Relaxed crystal structures

NaNiCoO4 (P2/m), relaxed in r2SCAN:
{"group": "P2/m", "cell": {"a": 4.803, "b": 2.824, "c": 5.649, "beta": 105.91}, "sites": [["Na", "1f", 0, 0.5, 0.5], ["Co", "1a", 0, 0, 0], ["Ni", "1e", 0.5, 0.5, 0], ["O", "2m", 0.7235, 0, 0.1791], ["O", "2n", 0.2243, 0.5, 0.177]]}

Na2SrGeO4 (P-421c), relaxed in r2SCAN:
{"group": "P-42_1c", "cell": {"a": 5.747, "c": 6.637}, "sites": [["Na", "4d", 0, 0.5, 0.263], ["Sr", "2a", 0, 0, 0], ["Ge", "2b", 0, 0, 0.5], ["O", "8e", 0.3156, 0.3234, 0.149]]}

Na2CaGeO4 (P-421c), no spin, relaxed in r2SCAN:
{"group": "P-42_1c", "cell": {"a": 5.768, "c": 6.028}, "sites": [["Na", "4d", 0, 0.5, 0.3523], ["Ca", "2a", 0, 0, 0], ["Ge", "2b", 0, 0, 0.5], ["O", "8e", 0.305, 0.3452, 0.1709]]}

KNa2VO4 (I-42m), relaxed in PBEsol:
{"group": "I-42m", "cell": {"a": 5.729, "c": 7.288}, "sites": [["Na", "4d", 0, 0.5, 0.25], ["K", "2b", 0, 0, 0.5], ["V", "2a", 0, 0, 0], ["O", "8i", 0.1749, 0.1749, 0.1334]]}
